Relaxed surfaces of LiGaZn4Ni4Ge2 (Imma)

Miller indices refer to the conventional cell with roughly a = 7.6 Å, b = 7.5 Å, c = 10.7 Å. A slab's termination, or an adsorbate's site, needn't be the most stable one. Unless it was free, the lattice is the bulk crystal's, which may come from another functional.

A (110) slab (4 Ga, 8 Ge, 4 Li, 16 Ni and 16 Zn atoms), relaxed in RPBE with the first 19 atoms held:
48
Lattice="7.8172 0 0 -0.0083 7.8172 0 0 0 24.3968" pbc="T T F"
Ni 7.531 0.319 10.033
Ni 4.773 0.319 10.067
Ge 6.193 2.287 10.455
Ge 6.189 6.195 10.455
Ni 7.613 4.255 10.843
Ni 4.855 4.255 10.877
Zn 2.339 4.215 11.123
Li 0.852 1.877 11.834
Zn 3.748 1.879 11.817
Ga 3.727 6.813 11.834
Zn 0.844 6.797 11.851
Zn 6.333 0.387 12.546
Ni 6.29 2.93 12.825
Ni 6.287 5.688 12.791
Ge 0.439 4.352 13.213
Ge 4.347 4.352 13.213
Ni 2.408 3.016 13.635
Ni 2.405 5.774 13.601
Zn 2.371 0.5 13.88
Ge 0.183 0.22 7.399
Zn 2.266 4.088 7.41
Ni 2.144 1.524 7.485
Ge 4.175 0.314 7.591
Ni 2.198 6.732 7.573
Zn 6.053 4.108 8.044
Ni 6.096 6.729 8.129
Ni 6.155 1.552 8.162
Ga 0.539 5.617 8.89
Zn 0.629 2.671 9.011
Zn 3.871 5.611 8.989
Li 3.817 2.662 9.076
Zn 2.214 0.313 9.791
Ga 4.835 1.842 14.427
Zn 0.071 1.894 14.473
Li 0.057 6.869 14.473
Zn 4.894 6.796 14.596
Zn 6.344 4.498 15.27
Ni 1.104 4.431 15.578
Ni 3.769 4.454 15.552
Ge 2.479 6.446 16.042
Ni 3.856 0.599 16.252
Ge 2.487 2.564 16.278
Ni 1.125 0.619 16.377
Zn 6.367 0.489 16.722
Zn 5.067 2.829 17.024
Zn 7.774 6.171 16.971
Ga 7.694 2.813 17.109
Li 4.896 5.98 17.339

A (110) slab with O added as an adsorbate (4 Ga, 8 Ge, 4 Li, 16 Ni, 1 O and 16 Zn atoms), relaxed in RPBE with the first 32 atoms held:
49
Lattice="7.8172 0 0 -0.0083 7.8172 0 0 0 24.3968" pbc="T T F"
Ge 0.183 0.22 6.149
Ni 2.144 1.524 6.235
Zn 2.266 4.088 6.16
Ge 4.175 0.314 6.341
Ni 2.198 6.732 6.323
Zn 6.053 4.108 6.794
Ni 6.155 1.552 6.912
Ni 6.096 6.729 6.879
Ga 0.539 5.617 7.64
Zn 3.871 5.611 7.739
Zn 0.629 2.671 7.761
Li 3.817 2.662 7.826
Zn 2.214 0.313 8.541
Ni 4.773 0.319 8.817
Ni 7.531 0.319 8.783
Ge 6.193 2.287 9.205
Ge 6.189 6.195 9.205
Ni 4.855 4.255 9.627
Ni 7.613 4.255 9.593
Zn 2.339 4.215 9.873
Li 0.852 1.877 10.584
Zn 3.748 1.879 10.567
Zn 0.844 6.797 10.601
Ga 3.727 6.813 10.584
Zn 6.333 0.387 11.296
Ni 6.287 5.688 11.541
Ni 6.29 2.93 11.575
Ge 0.439 4.352 11.963
Ge 4.347 4.352 11.963
Ni 2.408 3.016 12.385
Ni 2.405 5.774 12.351
Zn 2.371 0.5 12.63
Ga 4.867 1.805 13.157
Zn 0.071 1.883 13.201
Li 0.046 6.858 13.292
Zn 4.912 6.801 13.373
Zn 6.343 4.481 13.976
Ni 1.095 4.458 14.347
Ni 3.789 4.541 14.318
Ge 2.446 6.488 14.781
Ni 3.816 0.655 14.943
Ge 2.529 2.649 15.049
Ni 1.174 0.707 15.069
Zn 6.379 0.546 15.659
Zn 5.079 2.867 15.727
Ga 7.701 2.824 15.826
Zn 0.05 5.996 15.908
Li 4.889 5.974 16.354
O 6.437 6.792 16.806

A (110) slab with O added as an adsorbate (4 Ga, 8 Ge, 4 Li, 16 Ni, 1 O and 16 Zn atoms), relaxed in RPBE with the first 32 atoms held:
49
Lattice="7.8172 0 0 -0.0083 7.8172 0 0 0 24.3968" pbc="T T F"
Ge 0.183 0.22 6.149
Ni 2.144 1.524 6.235
Zn 2.266 4.088 6.16
Ge 4.175 0.314 6.341
Ni 2.198 6.732 6.323
Zn 6.053 4.108 6.794
Ni 6.155 1.552 6.912
Ni 6.096 6.729 6.879
Ga 0.539 5.617 7.64
Zn 3.871 5.611 7.739
Zn 0.629 2.671 7.761
Li 3.817 2.662 7.826
Zn 2.214 0.313 8.541
Ni 4.773 0.319 8.817
Ni 7.531 0.319 8.783
Ge 6.193 2.287 9.205
Ge 6.189 6.195 9.205
Ni 4.855 4.255 9.627
Ni 7.613 4.255 9.593
Zn 2.339 4.215 9.873
Li 0.852 1.877 10.584
Zn 3.748 1.879 10.567
Zn 0.844 6.797 10.601
Ga 3.727 6.813 10.584
Zn 6.333 0.387 11.296
Ni 6.287 5.688 11.541
Ni 6.29 2.93 11.575
Ge 0.439 4.352 11.963
Ge 4.347 4.352 11.963
Ni 2.408 3.016 12.385
Ni 2.405 5.774 12.351
Zn 2.371 0.5 12.63
Ga 4.785 1.855 13.154
Zn 0.113 1.957 13.289
Li 0.034 6.81 13.318
Zn 4.934 6.772 13.405
Zn 6.316 4.451 13.879
Ni 3.755 4.38 14.322
Ni 1.089 4.428 14.354
Ge 2.561 6.373 14.826
Ni 1.2 0.492 15.033
Ni 3.859 0.582 14.973
Ge 2.361 2.534 15.051
Zn 6.494 0.687 15.306
Zn 4.968 2.726 15.77
Zn 0.141 6.411 16.089
Ga 7.328 3.647 16.184
Li 5.208 5.676 16.453
O 6.913 5.242 17.161

A (110) slab with CO added as an adsorbate (1 C, 4 Ga, 8 Ge, 4 Li, 16 Ni, 1 O and 16 Zn atoms), relaxed in RPBE with the first 33 atoms held:
50
Lattice="7.8172 0 0 -0.0083 7.8172 0 0 0 24.3968" pbc="T T F"
Li 4.896 5.98 5.808
Ga 7.694 2.813 6.037
Zn 5.067 2.829 6.123
Zn 7.774 6.171 6.176
Zn 6.367 0.489 6.424
Ni 1.125 0.619 6.77
Ni 3.856 0.599 6.895
Ge 2.487 2.564 6.869
Ge 2.479 6.446 7.104
Ni 1.104 4.431 7.569
Ni 3.769 4.454 7.595
Zn 6.344 4.498 7.877
Zn 4.894 6.796 8.55
Ga 4.835 1.842 8.72
Zn 0.071 1.894 8.673
Li 0.057 6.869 8.674
Zn 2.371 0.5 9.266
Ni 2.408 3.016 9.512
Ni 2.405 5.774 9.546
Ge 0.439 4.352 9.934
Ge 4.347 4.352 9.934
Ni 6.29 2.93 10.322
Ni 6.287 5.688 10.356
Zn 6.333 0.387 10.601
Li 0.852 1.877 11.313
Zn 3.748 1.879 11.329
Zn 0.844 6.797 11.296
Ga 3.727 6.813 11.313
Zn 2.339 4.215 12.024
Ni 4.855 4.255 12.27
Ni 7.613 4.255 12.304
Ge 6.193 2.287 12.692
Ge 6.189 6.195 12.692
Ni 4.797 0.342 13.067
Ni 7.547 0.317 13.211
Zn 2.233 0.276 13.341
Zn 0.733 2.613 14.017
Li 3.787 2.633 14.05
Ga 0.583 5.628 14.205
Zn 3.836 5.573 14.151
Zn 6.078 4.201 14.73
Ni 6.083 6.744 15.005
Ni 6.151 1.598 15.191
Ge 4.128 0.227 15.494
Ni 2.123 1.465 15.649
Ni 2.193 6.641 15.62
Ge 0.199 0.12 15.772
Zn 2.201 4.026 15.756
C 6.038 2.466 16.726
O 5.972 2.889 17.808

A (110) slab with CO added as an adsorbate (1 C, 4 Ga, 8 Ge, 4 Li, 16 Ni, 1 O and 16 Zn atoms), relaxed in RPBE with the first 33 atoms held:
50
Lattice="7.8172 0 0 -0.0083 7.8172 0 0 0 24.3968" pbc="T T F"
Li 4.896 5.98 5.808
Ga 7.694 2.813 6.037
Zn 5.067 2.829 6.123
Zn 7.774 6.171 6.176
Zn 6.367 0.489 6.424
Ni 1.125 0.619 6.77
Ni 3.856 0.599 6.895
Ge 2.487 2.564 6.869
Ge 2.479 6.446 7.104
Ni 1.104 4.431 7.569
Ni 3.769 4.454 7.595
Zn 6.344 4.498 7.877
Zn 4.894 6.796 8.55
Ga 4.835 1.842 8.72
Zn 0.071 1.894 8.673
Li 0.057 6.869 8.674
Zn 2.371 0.5 9.266
Ni 2.408 3.016 9.512
Ni 2.405 5.774 9.546
Ge 0.439 4.352 9.934
Ge 4.347 4.352 9.934
Ni 6.29 2.93 10.322
Ni 6.287 5.688 10.356
Zn 6.333 0.387 10.601
Li 0.852 1.877 11.313
Zn 3.748 1.879 11.329
Zn 0.844 6.797 11.296
Ga 3.727 6.813 11.313
Zn 2.339 4.215 12.024
Ni 4.855 4.255 12.27
Ni 7.613 4.255 12.304
Ge 6.193 2.287 12.692
Ge 6.189 6.195 12.692
Ni 4.786 0.319 13.024
Ni 7.549 0.299 13.104
Zn 2.227 0.372 13.393
Zn 0.692 2.622 14.126
Li 3.81 2.66 14.068
Ga 0.561 5.649 14.214
Zn 3.887 5.62 14.158
Ni 6.155 1.562 14.968
Ni 6.121 6.742 15.02
Zn 6.085 4.115 15.063
Ge 4.186 0.314 15.482
Ni 2.2 6.765 15.566
Ge 0.201 0.267 15.685
Zn 2.242 4.147 15.667
Ni 2.181 1.621 15.978
C 2.32 2.028 17.714
O 2.412 2.243 18.85

A (110) slab (4 Ga, 8 Ge, 4 Li, 16 Ni and 16 Zn atoms), relaxed in RPBE with the first 33 atoms held:
48
Lattice="7.8172 0 0 -0.0083 7.8172 0 0 0 24.3968" pbc="T T F"
Li 4.896 5.98 5.808
Ga 7.694 2.813 6.037
Zn 5.067 2.829 6.123
Zn 7.774 6.171 6.176
Zn 6.367 0.489 6.424
Ni 1.125 0.619 6.77
Ni 3.856 0.599 6.895
Ge 2.487 2.564 6.869
Ge 2.479 6.446 7.104
Ni 1.104 4.431 7.569
Ni 3.769 4.454 7.595
Zn 6.344 4.498 7.877
Zn 4.894 6.796 8.55
Ga 4.835 1.842 8.72
Zn 0.071 1.894 8.673
Li 0.057 6.869 8.674
Zn 2.371 0.5 9.266
Ni 2.408 3.016 9.512
Ni 2.405 5.774 9.546
Ge 0.439 4.352 9.934
Ge 4.347 4.352 9.934
Ni 6.29 2.93 10.322
Ni 6.287 5.688 10.356
Zn 6.333 0.387 10.601
Li 0.852 1.877 11.313
Zn 3.748 1.879 11.329
Zn 0.844 6.797 11.296
Ga 3.727 6.813 11.313
Zn 2.339 4.215 12.024
Ni 4.855 4.255 12.27
Ni 7.613 4.255 12.304
Ge 6.193 2.287 12.692
Ge 6.189 6.195 12.692
Ni 4.781 0.318 13.049
Ni 7.567 0.288 13.146
Zn 2.235 0.324 13.35
Zn 0.632 2.67 14.13
Li 3.824 2.664 14.069
Zn 3.88 5.616 14.16
Ga 0.563 5.653 14.229
Ni 6.17 1.556 14.98
Ni 6.099 6.738 15.016
Zn 6.068 4.116 15.07
Ge 4.183 0.328 15.545
Ni 2.211 6.741 15.583
Ni 2.146 1.528 15.654
Zn 2.257 4.098 15.725
Ge 0.189 0.216 15.762
